Relaxed structures: Pmc21 AlGaN2(110) [wurtzite (10-10)] on Fdd2 Ba3P4(010)

3 cells of AlGaN2(110) on 2 of Ba3P4(010), with [1-10] along [001]; the film is strained by −1.5% and −2.9% in the plane and +1.5% along its normal. The learned potential PET-MAD placed the film on the substrate, for up to three pairs of terminations. DFT then relaxed up to 6 Å on each side of the interface, with the rest of the substrate held and the rest of the film rigid, and the same atoms of each slab alone.

The strained slab of Pmc21 AlGaN2(110) [wurtzite (10-10)] alone (42 Al, 42 Ga and 84 N atoms), relaxed in r2SCAN+rVV10:
168
Lattice="6.1838 0 0 0 14.8237 0 0 0 30.72" pbc="T T F"
N 3.35 3.52 6.618
N 0.322 3.592 6.616
N 0.322 8.533 6.616
N 3.35 8.461 6.618
N 3.35 13.402 6.618
N 0.322 13.475 6.616
Ga 3.374 0.366 6.849
Ga 3.374 5.308 6.849
Ga 3.374 10.249 6.849
Al 0.286 0.387 6.871
Al 0.286 5.328 6.871
Al 0.286 10.27 6.871
N 1.805 1.142 7.527
Al 1.819 3.001 7.46
Ga 4.942 3.008 7.464
N 1.805 6.083 7.527
Al 1.819 7.942 7.46
Ga 4.942 7.95 7.464
N 1.805 11.024 7.527
Al 1.819 12.883 7.46
Ga 4.942 12.891 7.464
N 4.948 1.083 7.593
N 4.948 6.025 7.593
N 4.948 10.966 7.593
N 1.8 3.519 9.338
N 1.8 8.46 9.338
N 1.8 13.401 9.338
Ga 1.828 0.496 9.409
Al 4.921 0.507 9.422
N 4.956 3.594 9.386
Ga 1.828 5.438 9.409
Al 4.921 5.448 9.422
N 4.955 8.535 9.386
Ga 1.828 10.379 9.409
Al 4.921 10.389 9.422
N 4.955 13.477 9.386
N 0.256 1.127 10.292
N 3.402 1.062 10.342
Al 0.28 2.995 10.287
Ga 3.383 2.999 10.3
N 3.402 6.004 10.343
N 0.256 6.069 10.292
Al 0.28 7.936 10.287
Ga 3.383 7.94 10.3
N 3.402 10.945 10.342
N 0.256 11.01 10.292
Al 0.28 12.877 10.287
Ga 3.383 12.881 10.3
Ga 0.281 0.513 12.123
Al 3.375 0.519 12.143
N 0.253 3.521 12.1
Ga 0.281 5.454 12.123
Al 3.375 5.46 12.143
N 0.253 8.462 12.1
Ga 0.281 10.396 12.123
Al 3.375 10.401 12.143
N 0.253 13.403 12.1
N 3.41 3.595 12.152
N 3.41 8.536 12.152
N 3.41 13.477 12.152
N 4.896 1.113 13.048
N 4.896 6.054 13.048
N 4.896 10.995 13.048
N 1.854 1.06 13.101
Ga 1.831 2.992 13.075
Al 4.922 2.98 13.058
N 1.854 6.002 13.101
Ga 1.831 7.933 13.075
Al 4.922 7.921 13.058
N 1.854 10.943 13.101
Ga 1.831 12.874 13.075
Al 4.922 12.862 13.058
Al 1.826 0.519 14.904
Ga 4.917 0.513 14.883
N 4.888 3.521 14.861
N 1.862 3.595 14.912
Al 1.826 5.46 14.904
Ga 4.917 5.454 14.883
N 1.862 8.536 14.912
N 4.888 8.462 14.861
Al 1.826 10.401 14.904
Ga 4.917 10.396 14.883
N 4.888 13.403 14.861
N 1.862 13.477 14.912
N 3.348 1.113 15.809
Ga 0.282 2.992 15.836
Al 3.374 2.98 15.819
N 3.348 6.054 15.809
Ga 0.282 7.933 15.836
Al 3.374 7.921 15.819
N 3.348 10.995 15.809
Ga 0.282 12.874 15.836
Al 3.374 12.862 15.819
N 0.306 1.06 15.861
N 0.306 6.002 15.861
N 0.306 10.943 15.861
Ga 3.368 0.513 17.644
N 3.339 3.521 17.621
Ga 3.368 5.454 17.644
N 3.339 8.462 17.621
Ga 3.368 10.396 17.644
N 3.339 13.403 17.621
Al 0.278 0.519 17.665
N 0.313 3.595 17.672
Al 0.278 5.46 17.665
N 0.313 8.536 17.672
Al 0.278 10.401 17.665
N 0.313 13.477 17.672
N 1.799 1.113 18.569
N 4.941 1.06 18.622
Al 1.825 2.98 18.579
Ga 4.917 2.992 18.596
N 4.941 6.002 18.622
N 1.799 6.054 18.569
Al 1.825 7.921 18.579
Ga 4.917 7.933 18.596
N 4.941 10.943 18.622
N 1.799 10.995 18.569
Al 1.825 12.862 18.579
Ga 4.917 12.874 18.596
Ga 1.818 0.527 20.418
Al 4.919 0.525 20.43
N 1.796 3.53 20.382
N 4.945 3.598 20.427
Ga 1.818 5.468 20.418
Al 4.919 5.466 20.43
N 1.796 8.471 20.382
N 4.945 8.539 20.427
Ga 1.818 10.409 20.418
Al 4.919 10.408 20.43
N 1.796 13.412 20.382
N 4.945 13.48 20.427
N 0.246 1.117 21.335
Al 0.275 2.972 21.297
Ga 3.375 2.966 21.306
N 0.246 6.058 21.335
Al 0.275 7.913 21.297
Ga 3.375 7.908 21.306
N 0.246 10.999 21.335
Ga 3.375 12.849 21.306
Al 0.275 12.854 21.297
N 3.399 1.046 21.383
N 3.399 5.987 21.383
N 3.399 10.929 21.383
N 0.25 3.55 23.13
N 0.25 8.491 23.13
N 0.25 13.432 23.13
N 3.399 3.603 23.194
N 3.399 8.544 23.194
N 3.399 13.485 23.194
Ga 0.261 0.532 23.251
Al 3.383 0.522 23.254
Ga 0.261 5.474 23.251
Al 3.383 5.463 23.254
Ga 0.261 10.415 23.251
Al 3.383 10.404 23.254
Al 4.916 2.847 23.848
Al 4.916 7.788 23.848
Al 4.916 12.729 23.848
Ga 1.827 2.827 23.852
Ga 1.827 7.768 23.852
Ga 1.827 12.709 23.852
N 1.853 1.041 24.102
N 4.88 1.109 24.1
N 1.853 5.983 24.102
N 4.88 6.05 24.1
N 1.853 10.924 24.102
N 4.88 10.992 24.1
